Relaxed crystal structures

Ba2FeMoO6 (Fm-3m), relaxed in PBE:
{"group": "Fm-3m", "cell": {"a": 8.128}, "sites": [["Ba", "8c", 0.25, 0.25, 0.25], ["Fe", "4a", 0, 0, 0], ["Mo", "4b", 0.5, 0.5, 0.5], ["O", "24e", 0.2589, 0, 0]]}

FeTa2O6 (P42/mnm), relaxed in PBE:
{"group": "P4_2/mnm", "cell": {"a": 4.827, "c": 9.127}, "sites": [["Fe", "2a", 0, 0, 0], ["Ta", "4e", 0, 0, 0.3293], ["O", "4f", 0.3102, 0.3102, 0], ["O", "8j", 0.2928, 0.2928, 0.3224]]}

FeTi2O5 (Cmcm), relaxed in PBE:
{"group": "Cmcm", "cell": {"a": 3.781, "b": 9.741, "c": 10.15}, "sites": [["Fe", "4c", 0, 0.1927, 0.25], ["Ti", "8f", 0, 0.1355, 0.5672], ["O", "4c", 0, 0.7875, 0.25], ["O", "8f", 0, 0.0462, 0.1137], ["O", "8f", 0, 0.3146, 0.0598]]}

CeFeO3 (Pnma), relaxed in PBE:
{"group": "Pnma", "cell": {"a": 5.785, "b": 7.633, "c": 5.426}, "sites": [["Ce", "4c", 0.0874, 0.25, 0.9763], ["Fe", "4b", 0, 0, 0.5], ["O", "4c", 0.4686, 0.25, 0.1191], ["O", "8d", 0.3118, 0.0604, 0.6876]]}

FeTiTaO6 (P42nm), relaxed in PBE:
{"group": "P4_2nm", "cell": {"a": 4.703, "c": 9.066}, "sites": [["Fe", "2a", 0, 0, 0], ["Ti", "2a", 0, 0, 0.3317], ["Ta", "2a", 0, 0, 0.6655], ["O", "4c", 0.3074, 0.3074, 0.9954], ["O", "4c", 0.299, 0.299, 0.3264], ["O", "4c", 0.3025, 0.3025, 0.6678]]}

FeHfTaO6 (P42nm), relaxed in PBE:
{"group": "P4_2nm", "cell": {"a": 4.79, "c": 9.348}, "sites": [["Fe", "2a", 0, 0, 0], ["Hf", "2a", 0, 0, 0.3315], ["Ta", "2a", 0, 0, 0.6661], ["O", "4c", 0.3043, 0.3043, 0.0079], ["O", "4c", 0.3088, 0.3088, 0.3305], ["O", "4c", 0.2974, 0.2974, 0.6647]]}

FeHf(BO3)2 (R-3), relaxed in PBE:
{"group": "R-3", "cell": {"a": 4.809, "c": 15.409}, "sites": [["Fe", "3a", 0, 0, 0], ["Hf", "3b", 0, 0, 0.5], ["B", "6c", 0, 0, 0.2496], ["O", "18f", 0.2838, 0.9913, 0.2483]]}

FeSc(BO3)2 (R-3), relaxed in PBE:
{"group": "R-3", "cell": {"a": 4.734, "c": 15.106}, "sites": [["Fe", "3a", 0, 0, 0], ["Sc", "3b", 0, 0, 0.5], ["B", "6c", 0, 0, 0.2538], ["O", "18f", 0.2969, 0.0084, 0.2523]]}

La3Fe2Ta2O12 (P1), relaxed in PBE:
{"group": "P1", "cell": {"a": 5.586, "b": 5.652, "c": 8.057, "alpha": 90.75, "beta": 90.1, "gamma": 90.75}, "sites": [["La", "1a", 0.995, 0.03, 0.25], ["La", "1a", 0.5031, 0.5411, 0.2495], ["La", "1a", 0.0052, 0.9515, 0.7465], ["Fe", "1a", 0.4973, 0.0054, 0.9929], ["Fe", "1a", 0.0008, 0.4972, 0.5091], ["Ta", "1a", -0.0024, 0.4912, 0.9889], ["Ta", "1a", 0.4952, 0.0124, 0.5109], ["O", "1a", 0.08, 0.4733, 0.2441], ["O", "1a", 0.4228, 0.9856, 0.2574], ["O", "1a", 0.9374, 0.5129, 0.7559], ["O", "1a", 0.5725, 0.0156, 0.7451], ["O", "1a", 0.7167, 0.2776, 0.0563], ["O", "1a", 0.2625, 0.7184, 0.9808], ["O", "1a", 0.1787, 0.1927, 0.9697], ["O", "1a", 0.7792, 0.768, 0.0467], ["O", "1a", 0.7094, 0.2785, 0.4468], ["O", "1a", 0.27, 0.7321, 0.5247], ["O", "1a", 0.1957, 0.1947, 0.531], ["O", "1a", 0.7704, 0.793, 0.4589]]}

Fe2Ti3Ta2O13 (Pm), relaxed in PBE:
{"group": "Pm", "cell": {"a": 3.839, "b": 3.853, "c": 16.55, "beta": 91.64}, "sites": [["Fe", "1a", 0, 0, 0], ["Fe", "1b", 0.4013, 0.5, 0.0739], ["Ti", "1a", 0.4941, 0, 0.5426], ["Ti", "1a", 0.977, 0, 0.401], ["Ti", "1b", 0.5096, 0.5, 0.6836], ["Ta", "1b", 0.0329, 0.5, 0.8411], ["Ta", "1b", 0.9481, 0.5, 0.2445], ["O", "1a", 0.0067, 0, 0.8588], ["O", "1a", 0.4794, 0, 0.4236], ["O", "1a", 0.5088, 0, 0.6642], ["O", "1a", 0.5262, 0, 0.0355], ["O", "1a", 0.9558, 0, 0.2756], ["O", "1a", 0.9912, 0, 0.5197], ["O", "1b", 0.0154, 0.5, 0.7156], ["O", "1b", 0.085, 0.5, 0.9602], ["O", "1b", 0.4502, 0.5, 0.234], ["O", "1b", 0.4971, 0.5, 0.5678], ["O", "1b", 0.5246, 0.5, 0.8128], ["O", "1b", 0.94, 0.5, 0.1273], ["O", "1b", 0.9737, 0.5, 0.3737]]}

Mg2Ti3Ta2O13 (Pm), no spin, relaxed in PBE:
{"group": "Pm", "cell": {"a": 3.858, "b": 3.839, "c": 16.61, "beta": 90.31}, "sites": [["Mg", "1a", 0, 0, 0], ["Mg", "1b", 0.5029, 0.5, 0.0828], ["Ti", "1a", 0.5192, 0, 0.5394], ["Ti", "1a", 1.0103, 0, 0.3976], ["Ti", "1b", 0.4874, 0.5, 0.6819], ["Ta", "1b", 0.0144, 0.5, 0.8395], ["Ta", "1b", 1.0064, 0.5, 0.2397], ["O", "1a", 0.0477, 0, 0.8448], ["O", "1a", 0.5107, 0, 0.42], ["O", "1a", 0.5195, 0, 0.6584], ["O", "1a", 0.5004, 0, 0.0406], ["O", "1a", 1.0072, 0, 0.2728], ["O", "1a", 1.012, 0, 0.5152], ["O", "1b", 0.0219, 0.5, 0.7067], ["O", "1b", -0.0076, 0.5, 0.953], ["O", "1b", 0.5062, 0.5, 0.2323], ["O", "1b", 0.5073, 0.5, 0.5629], ["O", "1b", 0.5227, 0.5, 0.8056], ["O", "1b", 1.0037, 0.5, 0.1255], ["O", "1b", 1.0095, 0.5, 0.3715]]}

YFe(BO3)2 (R-3), relaxed in PBE:
{"group": "R-3", "cell": {"a": 4.835, "c": 15.763}, "sites": [["Fe", "3a", 0, 0, 0], ["Y", "3b", 0, 0, 0.5], ["B", "6c", 0, 0, 0.2586], ["O", "18f", 0.2988, 0.0265, 0.2559]]}
